Relaxed crystal structures

BaTiGeO5 (C2/c), relaxed in r2SCAN:
{"group": "C2/c", "cell": {"a": 6.971, "b": 9.321, "c": 7.29, "beta": 113.09}, "sites": [["Ba", "4e", 0, 0.1677, 0.25], ["Ti", "4b", 0.5, 0, 0.5], ["Ge", "4e", 0, 0.1918, 0.75], ["O", "4e", 0.5, 0.0511, 0.75], ["O", "8f", 0.1985, 0.0774, 0.9095], ["O", "8f", 0.4098, 0.1993, 0.3975]]}

SrTiAs2O6 (R-3), relaxed in r2SCAN:
{"group": "R-3", "cell": {"a": 5.124, "c": 18.18}, "sites": [["Sr", "3a", 0, 0, 0], ["Ti", "3b", 0, 0, 0.5], ["As", "6c", 0, 0, 0.265], ["O", "18f", 0.2991, -0.0349, 0.2286]]}
